Relaxed structures from a DFT study of an adlayer of SiH3 on Si-terminated NbSi2(10-12)

They can include metastable forms and reference structures, such as a clean host or a free molecule. Learned potentials proposed many of the starting structures, and made any amorphous part.

A slab (H48Nb27Si76), relaxed in rev-vdW-DF2 with the first 45 atoms held:
151
Lattice="14.3393 0 0 -4.658 10.7008 0 0 0 25" pbc="T T F"
Si 10.837 1.617 6
Si 6.56 2.243 6.037
Si -0.275 5.184 6
Si 9.787 5.81 6.037
Si 2.952 8.751 6
Si -1.325 9.377 6.037
Si 13.782 0.504 6.487
Si 2.67 4.071 6.487
Si 5.897 7.638 6.487
Nb 8.364 0.541 6.881
Si 4.105 1.081 6.863
Nb 11.592 4.108 6.881
Si 7.332 4.648 6.863
Nb 0.479 7.674 6.881
Si 10.559 8.215 6.863
Nb 0.284 2.986 7.313
Nb 3.511 6.553 7.313
Nb 6.738 10.12 7.313
Nb 1.702 0.082 7.744
Nb 4.929 3.648 7.744
Nb 8.156 7.215 7.744
Si 9.119 3.031 7.763
Si -1.993 6.598 7.763
Si 1.234 10.165 7.763
Si 12.238 1.901 8.138
Si 1.126 5.468 8.138
Si 4.353 9.035 8.138
Si 6.803 2.023 8.588
Si 2.526 2.649 8.626
Si 10.03 5.59 8.588
Si 5.753 6.216 8.626
Si -1.082 9.157 8.588
Si 8.981 9.783 8.626
Si 9.748 0.911 9.076
Si -1.364 4.478 9.076
Si 1.863 8.045 9.076
Nb 4.331 0.947 9.47
Si 0.071 1.487 9.451
Nb 7.558 4.514 9.47
Si 3.298 5.054 9.451
Nb 10.785 8.081 9.47
Si 6.525 8.621 9.451
Nb 10.589 3.393 9.901
Nb -0.523 6.96 9.901
Nb 2.704 10.526 9.901
Nb 12.007 0.463 10.304
Nb 0.893 4.058 10.334
Nb 4.109 7.616 10.347
Si -2.805 10.558 10.324
Si 5.069 3.436 10.396
Si 8.326 6.981 10.377
Si 0.361 9.417 10.648
Si 8.17 2.305 10.729
Si 11.455 5.824 10.72
Si 2.744 2.412 11.248
Si 12.859 3.025 11.188
Si 6.033 6.006 11.224
Si 1.723 6.573 11.178
Si 9.228 9.555 11.194
Si 4.951 10.112 11.173
Si 5.782 1.3 11.618
Si -2.155 8.412 11.585
Si 8.94 4.844 11.67
Si 10.359 1.819 11.798
Nb 0.284 1.354 12.138
Nb 6.783 8.489 12.113
Si 2.41 9.066 12.077
Nb 3.491 4.853 12.156
Si -0.793 5.504 12.223
Nb 3.441 0.172 12.358
Nb 6.601 3.765 12.642
Nb 9.802 7.321 12.564
Nb 0.063 8.017 12.802
Si 12.266 0.398 12.879
Si 1.08 4.064 12.938
Nb 11.18 4.296 12.904
Nb 8.072 0.816 12.952
Si 4.172 7.478 12.983
Si -3.532 9.824 13.195
Si 3.993 2.508 13.642
Si 7.445 6.221 13.564
Si 0.972 10.333 13.814
H 3.092 1.075 13.938
Si -0.898 3.082 13.898
Si 2.02 6.598 13.867
Si -2.183 6.949 13.88
Si 5.3 9.709 13.925
H 3.659 9.925 13.942
H 3.435 4.943 13.997
Si 10.414 1.568 14.088
H 11.732 3.085 14.15
Si 5.105 5.145 14.181
Si 8.209 8.813 14.226
Si 8.733 3.529 14.252
H 5.019 6.729 14.346
Si 6.251 1.875 14.436
H 9.571 7.823 14.362
Si -1.598 9.306 14.421
H 6.627 3.696 14.471
Si 9.748 5.675 14.531
H 0.606 7.558 14.497
H 7.841 1.092 14.746
H 11.262 4.845 14.672
Si 0.913 1.173 14.814
H 8.97 10.008 14.764
H 1.35 2.595 15.091
H 2.012 0.432 15.522
H 10.81 1.605 15.521
H 4.851 4.8 15.603
H 7.647 8.367 15.55
H -0.193 0.841 15.771
H 2.698 8.728 15.821
H -1.351 9.644 15.847
H 6.333 2.103 15.902
H -0.469 5.441 15.931
H 9.982 6.111 15.928
Si 7.142 6.293 16.04
Si 1.583 9.713 16.033
Si -1.555 6.462 16.12
Si 3.819 2.389 16.177
Si 2.327 6.08 16.185
Si -1.215 2.864 16.311
Si 5.371 9.832 16.326
H 4.182 0.957 16.425
H 2.153 4.611 16.363
H 6.939 4.843 16.378
H 5.901 7.003 16.448
H 10.45 8.575 16.509
H 12.04 3.858 16.572
H 9.121 0.257 16.674
Si 8.863 3.259 16.717
H 3.689 6.464 16.667
H -0.922 7.669 16.721
H 6.81 0.157 16.805
H 12.536 1.566 16.759
H 2.502 2.63 16.828
H 6.739 10.14 16.843
H 4.798 3.226 16.938
H 8.233 6.765 16.945
H 0.532 9.068 16.861
H 1.336 6.782 17.044
H 4.851 8.615 17.007
H 9.942 2.306 17.107
H -2.544 5.958 17.114
H -0.03 3.175 17.166
H 9.25 4.564 17.327
H 7.611 2.792 17.384
Si 10.318 9.153 17.882
H 8.999 9.839 17.997
H -2.916 10.13 18.103
H 10.406 8.05 18.881

A slab (H48Nb27Si76), relaxed in rev-vdW-DF2 with the first 45 atoms held:
151
Lattice="14.3393 0 0 -4.658 10.7008 0 0 0 25" pbc="T T F"
Si 10.837 1.617 6
Si 6.56 2.243 6.037
Si -0.275 5.184 6
Si 9.787 5.81 6.037
Si 2.952 8.751 6
Si -1.325 9.377 6.037
Si 13.782 0.504 6.487
Si 2.67 4.071 6.487
Si 5.897 7.638 6.487
Nb 8.364 0.541 6.881
Si 4.105 1.081 6.863
Nb 11.592 4.108 6.881
Si 7.332 4.648 6.863
Nb 0.479 7.674 6.881
Si 10.559 8.215 6.863
Nb 0.284 2.986 7.313
Nb 3.511 6.553 7.313
Nb 6.738 10.12 7.313
Nb 1.702 0.082 7.744
Nb 4.929 3.648 7.744
Nb 8.156 7.215 7.744
Si 9.119 3.031 7.763
Si -1.993 6.598 7.763
Si 1.234 10.165 7.763
Si 12.238 1.901 8.138
Si 1.126 5.468 8.138
Si 4.353 9.035 8.138
Si 6.803 2.023 8.588
Si 2.526 2.649 8.626
Si 10.03 5.59 8.588
Si 5.753 6.216 8.626
Si -1.082 9.157 8.588
Si 8.981 9.783 8.626
Si 9.748 0.911 9.076
Si -1.364 4.478 9.076
Si 1.863 8.045 9.076
Nb 4.331 0.947 9.47
Si 0.071 1.487 9.451
Nb 7.558 4.514 9.47
Si 3.298 5.054 9.451
Nb 10.785 8.081 9.47
Si 6.525 8.621 9.451
Nb 10.589 3.393 9.901
Nb -0.523 6.96 9.901
Nb 2.704 10.526 9.901
Nb 12.014 0.465 10.298
Nb 0.902 4.056 10.347
Nb 4.117 7.617 10.325
Si -2.801 10.56 10.327
Si 5.077 3.442 10.396
Si 8.294 6.984 10.362
Si 0.367 9.418 10.649
Si 8.175 2.318 10.749
Si 11.453 5.84 10.713
Si 12.863 3.046 11.21
Si 6.022 6.011 11.24
Si 1.727 6.573 11.175
Si 9.2 9.546 11.173
Si 4.928 10.089 11.193
Si 2.727 2.407 11.3
Si 5.783 1.297 11.629
Si -2.144 8.41 11.573
Si 8.954 4.853 11.655
Si 10.316 1.694 11.79
Si -0.721 5.517 12.145
Nb 6.72 8.485 12.119
Si 2.429 9.1 12.128
Nb 0.312 1.344 12.222
Nb 3.531 4.891 12.158
Nb 3.449 0.139 12.376
Nb 9.821 7.329 12.442
Nb 6.609 3.788 12.644
Si 12.319 0.372 12.826
Nb 0.052 8.02 12.785
Nb 8.06 0.837 12.914
Nb 11.248 4.418 12.933
Si 3.969 7.414 12.915
Si 1.09 3.9 12.97
Si -3.606 9.68 13.167
Si 4.009 2.474 13.521
Si 7.492 6.359 13.595
Si 1.677 6.188 13.842
Si -2.18 6.916 13.815
Si 1.039 10.346 13.768
Si 13.062 2.657 13.936
H -1.483 4.298 13.907
H 9.648 8.512 13.889
Si 10.569 2.072 14.034
H 3.456 4.799 14.012
H 3.252 0.346 14.206
Si 8.742 3.707 14.25
Si 5.101 5.117 14.248
Si 5.003 9.045 14.229
H 4.25 10.448 14.271
Si 6.266 1.906 14.446
Si -1.621 9.297 14.424
H 6.682 3.668 14.469
Si 9.743 5.848 14.532
H 0.593 7.525 14.473
Si 7.415 9.388 14.498
H 5.108 6.591 14.598
H 7.845 1.288 14.715
H 11.128 4.793 14.739
Si 0.646 0.74 14.935
H 10.574 1.347 15.335
H 6.937 10.485 15.415
H 8.127 8.498 15.48
H 9.222 10.587 15.507
H 4.905 4.548 15.606
H 1.844 0.214 15.66
H 0.52 2.017 15.723
H 2.605 8.702 15.744
H -0.471 5.403 15.769
H 6.243 2.123 15.921
H 9.97 6.304 15.925
H -1.417 9.471 15.883
Si 3.623 2.312 15.954
Si 1.531 9.715 15.997
Si -1.577 6.382 16.056
Si 7.212 6.402 16.082
Si 2.138 5.921 16.175
H 3.968 0.893 16.28
H 2.206 2.582 16.304
Si 12.874 2.663 16.344
H 7.058 4.943 16.366
H 11.602 3.43 16.535
H 3.579 6.15 16.488
H 5.915 6.979 16.537
H 1.792 4.534 16.587
Si 8.783 3.229 16.678
H 10.508 8.443 16.724
Si 5.005 9.168 16.664
H 6.788 0.137 16.78
H -0.976 7.532 16.789
H 0.474 9.084 16.828
H 4.482 10.557 16.827
H 4.433 3.15 16.885
H 12.673 1.317 16.955
H 9.537 1.971 16.966
H 11.802 5.71 16.977
H 1.344 6.868 17.002
H 8.236 6.906 17.049
H -0.4 3.396 17.096
H 9.501 4.366 17.332
H 6.375 9.147 17.253
H 7.461 3.087 17.356
H 4.138 8.212 17.407
Si 10.322 9.065 18.069
H 8.96 9.665 18.149
H -2.985 10.126 18.262
H 10.475 8.016 19.117

A slab (H48Nb27Si76), relaxed in rev-vdW-DF2 with the first 45 atoms held:
151
Lattice="14.3393 0 0 -4.658 10.7008 0 0 0 25" pbc="T T F"
Si 10.837 1.617 6
Si 6.56 2.243 6.037
Si -0.275 5.184 6
Si 9.787 5.81 6.037
Si 2.952 8.751 6
Si -1.325 9.377 6.037
Si 13.782 0.504 6.487
Si 2.67 4.071 6.487
Si 5.897 7.638 6.487
Nb 8.364 0.541 6.881
Si 4.105 1.081 6.863
Nb 11.592 4.108 6.881
Si 7.332 4.648 6.863
Nb 0.479 7.674 6.881
Si 10.559 8.215 6.863
Nb 0.284 2.986 7.313
Nb 3.511 6.553 7.313
Nb 6.738 10.12 7.313
Nb 1.702 0.082 7.744
Nb 4.929 3.648 7.744
Nb 8.156 7.215 7.744
Si 9.119 3.031 7.763
Si -1.993 6.598 7.763
Si 1.234 10.165 7.763
Si 12.238 1.901 8.138
Si 1.126 5.468 8.138
Si 4.353 9.035 8.138
Si 6.803 2.023 8.588
Si 2.526 2.649 8.626
Si 10.03 5.59 8.588
Si 5.753 6.216 8.626
Si -1.082 9.157 8.588
Si 8.981 9.783 8.626
Si 9.748 0.911 9.076
Si -1.364 4.478 9.076
Si 1.863 8.045 9.076
Nb 4.331 0.947 9.47
Si 0.071 1.487 9.451
Nb 7.558 4.514 9.47
Si 3.298 5.054 9.451
Nb 10.785 8.081 9.47
Si 6.525 8.621 9.451
Nb 10.589 3.393 9.901
Nb -0.523 6.96 9.901
Nb 2.704 10.526 9.901
Nb 12.008 0.488 10.342
Nb 0.89 4.053 10.317
Si 8.274 6.993 10.333
Nb 4.113 7.627 10.311
Si -2.771 10.573 10.334
Si 5.068 3.431 10.358
Si 8.202 2.268 10.731
Si 11.45 5.86 10.693
Si 0.348 9.416 10.716
Si 9.272 9.557 11.11
Si 2.799 2.427 11.196
Si 12.849 3.04 11.167
Si 1.719 6.598 11.217
Si 4.956 10.156 11.201
Si 5.937 5.966 11.324
Si 5.793 1.268 11.633
Si -2.18 8.439 11.611
Si 8.949 4.877 11.737
Nb 0.318 1.358 12.022
Si 10.377 1.937 12.041
Si -0.74 5.503 12.093
Nb 6.775 8.509 12.124
Nb 3.473 4.898 12.168
Si 2.454 9.007 12.18
Nb 6.663 3.668 12.409
Nb 9.737 7.345 12.415
Nb 3.384 0.218 12.566
Nb 11.24 4.42 12.828
Si 4.252 7.307 12.824
Si 12.342 0.393 12.911
Si 0.957 3.862 12.942
Nb 0.016 8 12.869
Nb 8.162 0.745 13.111
Si 7.43 6.168 13.304
Si -3.685 9.761 13.263
Si 4.153 2.687 13.572
Si -1.129 2.732 13.828
Si 1.054 10.389 13.839
Si 8.949 3.247 13.925
Si 1.449 6.039 13.878
Si -2.517 6.905 13.885
H 6.54 8.716 13.996
Si 8.539 8.983 14.041
Si 4.811 9.181 14.065
Si 1.765 1.52 14.169
H 6.769 3.838 14.25
H 9.359 7.391 14.255
H 3.529 0.147 14.415
Si 10.601 0.924 14.448
Si 6.339 2.115 14.393
H 10.224 4.427 14.371
Si -1.623 9.149 14.504
H 1.81 3.034 14.554
Si 3.981 5.278 14.729
H -0.087 8.197 14.716
H 3.366 10.664 14.811
H 8.115 0.859 14.979
H 10.826 2.301 15.025
Si -1.886 4.812 15.022
H 5.357 4.85 15.126
H -0.474 5.281 15.161
H 3.879 6.634 15.365
H 1.48 0.874 15.494
H 8.263 9.075 15.5
H 10.934 0.127 15.687
H 3.096 4.489 15.687
Si 7.15 6.279 15.659
H 6.615 2.324 15.853
H 5.903 7.043 15.906
H 13.571 0.489 16.042
H 2.369 8.66 16.001
H -1.646 9.4 15.972
Si 3.975 2.496 16.149
Si 1.402 9.803 16.129
Si 13.425 1.971 16.151
H 4.32 1.042 16.342
H 7.027 4.97 16.339
Si 1.332 5.94 16.337
H 8.242 7.031 16.337
Si 11.18 7.154 16.279
H 10.424 8.444 16.346
Si 8.936 3.08 16.403
H 11.994 4.513 16.406
Si 4.993 9.021 16.498
H 10.231 6.058 16.628
H 0.19 6.857 16.649
H 9.175 1.633 16.7
H 2.607 2.652 16.732
H 6.745 0.205 16.874
H 0.269 2.533 16.867
H 10.125 3.843 16.889
H 0.995 4.579 16.851
H 12.214 2.249 16.979
H 4.917 3.286 16.998
H 6.409 9.072 16.972
H 0.257 9.33 16.954
H 4.335 10.277 16.968
H 2.506 6.439 17.11
H 4.288 7.879 17.151
H 7.808 3.478 17.293
H -2.058 7.198 17.288
H 2.018 0.017 17.73
H 9.453 10.226 18.531
Si -3.461 10.396 18.933
H -2.964 9.131 19.545
H 1.308 0.808 19.918

A slab (H48Nb27Si76), relaxed in rev-vdW-DF2 with the first 45 atoms held:
151
Lattice="14.3393 0 0 -4.658 10.7008 0 0 0 25" pbc="T T F"
Si 10.837 1.617 6
Si 6.56 2.243 6.037
Si -0.275 5.184 6
Si 9.787 5.81 6.037
Si 2.952 8.751 6
Si -1.325 9.377 6.037
Si 13.782 0.504 6.487
Si 2.67 4.071 6.487
Si 5.897 7.638 6.487
Nb 8.364 0.541 6.881
Si 4.105 1.081 6.863
Nb 11.592 4.108 6.881
Si 7.332 4.648 6.863
Nb 0.479 7.674 6.881
Si 10.559 8.215 6.863
Nb 0.284 2.986 7.313
Nb 3.511 6.553 7.313
Nb 6.738 10.12 7.313
Nb 1.702 0.082 7.744
Nb 4.929 3.648 7.744
Nb 8.156 7.215 7.744
Si 9.119 3.031 7.763
Si -1.993 6.598 7.763
Si 1.234 10.165 7.763
Si 12.238 1.901 8.138
Si 1.126 5.468 8.138
Si 4.353 9.035 8.138
Si 6.803 2.023 8.588
Si 2.526 2.649 8.626
Si 10.03 5.59 8.588
Si 5.753 6.216 8.626
Si -1.082 9.157 8.588
Si 8.981 9.783 8.626
Si 9.748 0.911 9.076
Si -1.364 4.478 9.076
Si 1.863 8.045 9.076
Nb 4.331 0.947 9.47
Si 0.071 1.487 9.451
Nb 7.558 4.514 9.47
Si 3.298 5.054 9.451
Nb 10.785 8.081 9.47
Si 6.525 8.621 9.451
Nb 10.589 3.393 9.901
Nb -0.523 6.96 9.901
Nb 2.704 10.526 9.901
Nb 12.02 0.491 10.349
Nb 0.885 4.047 10.312
Nb 4.112 7.625 10.313
Si 5.057 3.414 10.365
Si 8.304 7.007 10.373
Si -2.786 10.577 10.353
Si 8.232 2.263 10.733
Si 11.463 5.859 10.67
Si 0.337 9.438 10.69
Si 9.272 9.591 11.138
Si 12.842 3.037 11.181
Si 5.969 5.958 11.222
Si 1.73 6.577 11.172
Si 4.977 10.17 11.194
Si 2.761 2.416 11.318
Si 8.949 4.853 11.596
Si -2.16 8.411 11.571
Si 5.769 1.272 11.722
Si 10.389 1.943 12.05
Nb 0.329 1.399 12.104
Si -0.767 5.483 12.114
Nb 6.706 8.437 12.085
Si 2.508 8.968 12.089
Nb 3.477 4.907 12.171
Nb 6.614 3.713 12.427
Nb 3.434 0.128 12.48
Nb 9.815 7.414 12.566
Nb 11.168 4.478 12.802
Nb 0.051 7.979 12.797
Si 0.965 3.912 12.927
Si 4.281 7.285 12.854
Si 12.358 0.461 12.951
Nb 8.154 0.798 12.964
Si 4.158 2.7 13.525
Si -3.721 9.912 13.545
Si 7.194 6.176 13.588
Si 1.217 10.25 13.74
Si -1.257 3.01 13.841
Si 1.578 6.1 13.828
Si 8.891 3.317 13.912
H 6.383 4.766 13.916
Si -2.143 6.707 13.887
H -3.264 7.963 13.905
H 6.26 8.964 13.887
Si 8.306 9.029 13.979
Si 4.582 9.242 14.101
H 3.673 0.171 14.329
H 9.32 7.463 14.345
Si 10.502 0.917 14.418
Si 9.441 5.61 14.384
Si 6.551 2.226 14.493
H 11.752 4.098 14.478
Si -1.374 9.206 14.455
Si 1.176 1.695 14.583
H 0.095 8.158 14.637
H 5.458 1.147 14.674
Si 4.031 5.19 14.749
H 7.758 1.015 14.76
H 1.406 3.152 14.992
H 10.821 2.238 15.055
H 2.333 1.023 15.222
H 4.067 6.598 15.278
H 5.284 4.65 15.361
H 7.917 8.974 15.41
H 10.877 0.003 15.56
H 0.15 1.187 15.572
H 3.036 4.489 15.669
H 9.595 5.841 15.842
H 6.721 2.666 15.904
H -1.446 9.295 15.926
Si 6.99 6.32 16.02
Si 1.561 9.842 16.049
Si 3.845 2.42 16.11
H 2.506 8.683 16.053
Si -3.994 9.741 16.114
H -0.891 5.279 16.208
Si -1.946 6.33 16.24
H 4.134 0.951 16.278
Si 13.09 2.615 16.254
Si 1.609 6.036 16.287
H 10.425 8.246 16.258
Si 8.973 3.031 16.417
H 12.626 1.22 16.533
H 7.21 4.928 16.467
Si 4.903 9.083 16.518
H 5.679 6.745 16.558
H 0.609 7.098 16.596
H 8.037 7.183 16.647
H 6.839 0.329 16.706
H 9.225 1.583 16.676
H 12.014 3.512 16.747
H 9.047 10.152 16.717
H 2.566 2.685 16.836
H 10.172 3.814 16.823
H 1.111 4.728 16.798
H 4.901 3.11 16.917
H 11.211 5.755 16.931
H 6.349 9.037 16.892
H 0.398 9.426 16.882
H -2.921 10.346 16.957
H 4.355 10.371 17.026
H -0.039 2.911 17.076
H 2.815 6.398 17.084
H -1.483 7.49 17.051
H 4.193 7.977 17.221
H 7.908 3.413 17.391

A slab (H48Nb27Si76), relaxed in rev-vdW-DF2 with the first 45 atoms held:
151
Lattice="14.3393 0 0 -4.658 10.7008 0 0 0 25" pbc="T T F"
Si 10.837 1.617 6
Si 6.56 2.243 6.037
Si -0.275 5.184 6
Si 9.787 5.81 6.037
Si 2.952 8.751 6
Si -1.325 9.377 6.037
Si 13.782 0.504 6.487
Si 2.67 4.071 6.487
Si 5.897 7.638 6.487
Nb 8.364 0.541 6.881
Si 4.105 1.081 6.863
Nb 11.592 4.108 6.881
Si 7.332 4.648 6.863
Nb 0.479 7.674 6.881
Si 10.559 8.215 6.863
Nb 0.284 2.986 7.313
Nb 3.511 6.553 7.313
Nb 6.738 10.12 7.313
Nb 1.702 0.082 7.744
Nb 4.929 3.648 7.744
Nb 8.156 7.215 7.744
Si 9.119 3.031 7.763
Si -1.993 6.598 7.763
Si 1.234 10.165 7.763
Si 12.238 1.901 8.138
Si 1.126 5.468 8.138
Si 4.353 9.035 8.138
Si 6.803 2.023 8.588
Si 2.526 2.649 8.626
Si 10.03 5.59 8.588
Si 5.753 6.216 8.626
Si -1.082 9.157 8.588
Si 8.981 9.783 8.626
Si 9.748 0.911 9.076
Si -1.364 4.478 9.076
Si 1.863 8.045 9.076
Nb 4.331 0.947 9.47
Si 0.071 1.487 9.451
Nb 7.558 4.514 9.47
Si 3.298 5.054 9.451
Nb 10.785 8.081 9.47
Si 6.525 8.621 9.451
Nb 10.589 3.393 9.901
Nb -0.523 6.96 9.901
Nb 2.704 10.526 9.901
Si 5.066 3.426 10.349
Nb 0.886 4.054 10.31
Nb 4.115 7.627 10.32
Si -2.796 10.575 10.341
Nb 12.019 0.488 10.376
Si 8.302 7.004 10.371
Si 8.216 2.283 10.723
Si 11.465 5.86 10.679
Si 0.34 9.429 10.688
Si 9.277 9.576 11.14
Si 12.849 3.032 11.169
Si 5.971 5.951 11.249
Si 1.735 6.578 11.175
Si 4.961 10.183 11.213
Si 2.767 2.422 11.268
Si 5.766 1.279 11.626
Si 8.959 4.856 11.606
Si -2.143 8.409 11.561
Si 10.375 1.948 12.049
Nb 0.351 1.416 12.107
Si -0.754 5.483 12.118
Nb 6.7 8.461 12.081
Si 2.482 8.995 12.118
Nb 3.487 4.896 12.169
Nb 6.632 3.697 12.436
Nb 3.417 0.148 12.453
Nb 9.796 7.375 12.597
Nb 11.197 4.47 12.817
Nb 0.056 8.001 12.823
Nb 8.079 0.806 12.947
Si 1.022 3.96 12.937
Si 4.275 7.253 12.854
Si 12.449 0.443 12.982
Si 4.147 2.62 13.518
Si 7.204 6.146 13.527
Si -3.763 9.943 13.568
Si 1.083 10.368 13.733
Si -1.146 3.099 13.789
Si 1.675 6.19 13.832
H 6.19 9.113 13.831
Si 8.854 3.281 13.883
Si -2.122 6.732 13.866
H -3.272 7.979 13.893
Si 8.289 8.955 14.002
Si 4.517 9.221 14.047
H 3.653 0.235 14.284
H 9.648 0.568 14.281
H 6.699 3.847 14.268
Si 6.394 2.073 14.396
Si 9.523 5.527 14.416
H 9.326 7.47 14.37
Si -1.418 9.248 14.433
Si 1.243 1.728 14.573
H 11.191 4.531 14.647
H 7.778 0.9 14.744
Si 4.151 5.156 14.696
H 0.083 8.143 14.661
Si 11.096 0.97 14.803
H 1.571 3.199 14.888
H 10.902 2.399 15.158
H 4.224 6.573 15.21
H 2.365 1.021 15.253
H 5.398 4.614 15.31
H 7.878 8.889 15.424
H 0.228 1.389 15.641
H 3.143 4.487 15.63
H 6.458 2.264 15.864
H 9.668 5.815 15.862
H 2.445 8.797 15.883
H -1.452 9.417 15.9
H 11.306 0.104 15.997
Si 7.002 6.206 15.974
Si 1.468 9.925 16.048
Si 3.884 2.431 16.125
Si -4.038 9.784 16.111
Si -1.188 2.876 16.219
H -0.782 5.404 16.2
Si -1.862 6.43 16.219
H 4.229 0.975 16.299
Si 1.751 6.08 16.286
H 10.357 8.291 16.29
Si 8.884 2.918 16.384
H 7.329 4.818 16.381
Si 4.859 9.04 16.448
H 9.317 1.508 16.616
H 12.794 1.477 16.626
H 5.726 6.568 16.637
H 8.05 7.092 16.574
H 11.986 3.693 16.654
H 0.785 7.146 16.672
H 8.993 10.246 16.656
H 6.815 0.339 16.76
H 2.588 2.662 16.836
H 1.24 4.769 16.771
H 6.307 8.894 16.781
H 4.907 3.174 16.93
H 9.943 3.82 16.926
H 0.383 9.415 16.93
H 0.007 3.268 17.019
H 11.325 5.886 16.985
H -1.366 7.626 16.956
H 4.395 10.329 17.027
H -2.978 10.383 16.975
H 2.989 6.367 17.061
H 4.111 7.936 17.099
H 7.697 3.092 17.271

A slab (H48Nb27Si76), relaxed in rev-vdW-DF2 with the first 45 atoms held:
151
Lattice="14.3393 0 0 -4.658 10.7008 0 0 0 25" pbc="T T F"
Si 10.837 1.617 6
Si 6.56 2.243 6.037
Si -0.275 5.184 6
Si 9.787 5.81 6.037
Si 2.952 8.751 6
Si -1.325 9.377 6.037
Si 13.782 0.504 6.487
Si 2.67 4.071 6.487
Si 5.897 7.638 6.487
Nb 8.364 0.541 6.881
Si 4.105 1.081 6.863
Nb 11.592 4.108 6.881
Si 7.332 4.648 6.863
Nb 0.479 7.674 6.881
Si 10.559 8.215 6.863
Nb 0.284 2.986 7.313
Nb 3.511 6.553 7.313
Nb 6.738 10.12 7.313
Nb 1.702 0.082 7.744
Nb 4.929 3.648 7.744
Nb 8.156 7.215 7.744
Si 9.119 3.031 7.763
Si -1.993 6.598 7.763
Si 1.234 10.165 7.763
Si 12.238 1.901 8.138
Si 1.126 5.468 8.138
Si 4.353 9.035 8.138
Si 6.803 2.023 8.588
Si 2.526 2.649 8.626
Si 10.03 5.59 8.588
Si 5.753 6.216 8.626
Si -1.082 9.157 8.588
Si 8.981 9.783 8.626
Si 9.748 0.911 9.076
Si -1.364 4.478 9.076
Si 1.863 8.045 9.076
Nb 4.331 0.947 9.47
Si 0.071 1.487 9.451
Nb 7.558 4.514 9.47
Si 3.298 5.054 9.451
Nb 10.785 8.081 9.47
Si 6.525 8.621 9.451
Nb 10.589 3.393 9.901
Nb -0.523 6.96 9.901
Nb 2.704 10.526 9.901
Nb 12.006 0.496 10.333
Nb 0.888 4.053 10.308
Nb 4.114 7.624 10.306
Si -2.807 10.567 10.346
Si 5.066 3.426 10.355
Si 8.299 7.002 10.366
Si 8.216 2.28 10.733
Si 11.471 5.861 10.676
Si 0.354 9.427 10.688
Si 12.849 3.015 11.153
Si 1.744 6.581 11.177
Si 9.242 9.569 11.216
Si 4.966 10.167 11.203
Si 2.753 2.41 11.274
Si 5.974 5.959 11.26
Si 5.779 1.286 11.621
Si 8.957 4.876 11.617
Si -2.156 8.401 11.587
Si 10.385 1.955 12.033
Nb 6.727 8.46 12.031
Nb 0.323 1.389 12.126
Si -0.738 5.468 12.113
Nb 3.483 4.885 12.165
Si 2.536 8.998 12.181
Nb 3.44 0.139 12.432
Nb 6.636 3.702 12.444
Nb 9.774 7.375 12.632
Nb 11.218 4.452 12.79
Si 4.276 7.247 12.829
Nb 0.074 7.985 12.816
Si 12.302 0.435 12.888
Si 1.019 3.922 12.93
Nb 8.117 0.83 12.974
Si 4.118 2.608 13.527
Si 7.27 6.153 13.512
Si -3.623 9.924 13.503
Si 1.107 10.348 13.729
Si -1.156 3.072 13.79
Si 1.64 6.138 13.848
Si -2.12 6.728 13.85
Si 8.817 3.308 13.916
H -3.339 7.86 13.983
Si 4.707 9.172 13.959
Si 7.932 8.794 14.169
H 3.664 0.296 14.257
H 6.713 3.782 14.293
Si 6.348 2.06 14.397
Si 9.587 5.5 14.42
H 9.276 7.836 14.379
Si -1.335 9.277 14.431
H 8.598 10.158 14.433
H 9.377 0.671 14.455
Si 1.167 1.665 14.614
H 11.178 4.561 14.629
Si 10.913 0.983 14.669
Si 4.143 5.172 14.683
H 0.14 8.087 14.652
H 7.723 0.907 14.75
H 1.491 3.131 14.943
H 10.884 2.41 15.094
H 5.417 4.641 15.247
H 4.214 6.585 15.207
H 2.329 0.984 15.256
H 3.172 4.468 15.631
H 7.477 8.506 15.552
H 0.167 1.281 15.681
H 11.198 0.079 15.828
H 2.46 8.788 15.844
H 6.421 2.237 15.867
H 9.732 5.843 15.852
H -1.384 9.444 15.896
Si 7.055 6.164 15.986
Si 1.478 9.903 16.045
Si 3.856 2.431 16.12
Si -3.935 9.705 16.069
Si 13.09 2.806 16.22
H -0.758 5.365 16.151
Si -1.827 6.406 16.196
H 10.531 8.213 16.224
H 4.218 0.979 16.302
H 7.215 4.721 16.313
Si 1.756 6.036 16.307
Si 8.845 2.943 16.438
Si 4.861 9.067 16.407
H 12.697 1.411 16.608
H 11.932 3.657 16.619
H 5.781 6.635 16.581
H 9.046 10.042 16.593
H 9.4 1.574 16.673
H 8.142 6.866 16.74
H 0.803 7.106 16.71
H 6.801 0.33 16.758
H 2.564 2.652 16.841
H 1.253 4.723 16.797
H 4.884 3.189 16.903
H -1.307 7.601 16.914
H 6.255 9.006 16.939
H 0.406 9.374 16.931
H 4.282 10.35 16.885
H -0.071 3.191 17.05
H 9.827 3.925 16.986
H 11.381 5.868 16.996
H 4.105 7.948 17.028
H -2.954 10.326 17.01
H 3.007 6.329 17.061
H 7.645 3.013 17.323
